Relaxed point defects in Cu2MgSiTe4 (Pmn21)

Each is one defect in a periodic cell, named by the atoms that it adds and removes. Nearby atoms may have rearranged, and its site needn't be the most stable one. Unless it was free, the lattice is the bulk crystal's, which may come from another functional.

One interstitial H atom (Cu12HMg6Si6Te24, atomic moments summing to 0.5 μB), relaxed in r2SCAN+rVV10:
49
Lattice="0 7.1386 -6.9342 8.4451 0 -6.9342 -8.4451 -7.1386 -6.9342" pbc="T T T"
Te -0.082 -1.043 -18.145
Si 0.03 1.305 -17.2
Mg 4.195 3.379 -16.475
Te 2.106 -2.345 -14.766
Te 6.27 4.75 -14.755
Te 0.062 -6.077 -14.705
Te -2.156 -2.386 -14.709
Te -4.111 1.073 -14.701
Te 4.31 1.101 -14.671
Te 0.065 1.101 -14.648
Cu 2.214 2.343 -13.967
Cu -2.081 -4.885 -13.899
Cu -2.051 2.327 -13.877
Si -4.243 -1.277 -13.744
Mg 0.043 -3.489 -12.976
Mg 0.064 3.828 -13.022
H -0.094 -0.227 -12.711
Te -2.07 -4.781 -11.288
Te 2.124 -4.779 -11.35
Te 4.18 -1.024 -11.266
Te 2.102 2.436 -11.336
Te -2.034 2.458 -11.284
Te -0.079 -1.073 -11.178
Te -4.313 -1.041 -11.242
Te 6.407 2.446 -11.248
Te 4.174 6.097 -11.226
Cu 2.076 -2.297 -10.575
Cu -2.231 -2.302 -10.517
Cu 2.011 4.908 -10.477
Cu -6.438 -2.274 -10.448
Cu 6.275 4.905 -10.373
Si 0.036 1.418 -10.2
Mg -4.301 -3.762 -9.513
Mg 4.17 3.416 -9.521
Te -2.165 -2.369 -7.886
Te 2.128 -2.338 -7.925
Te 2.127 4.793 -7.858
Te 4.283 1.06 -7.798
Te 0.059 1.099 -7.71
Cu -6.221 -4.845 -7.057
Cu 2.217 2.319 -7.008
Cu -2.054 2.3 -6.902
Si -4.231 -1.273 -6.838
Si 4.199 -1.28 -6.807
Mg 0.053 3.801 -6.052
Te 2.098 2.399 -4.388
Te -0.081 -1.011 -4.312
Cu -2.165 -2.219 -3.484
Si 0.025 1.33 -3.34
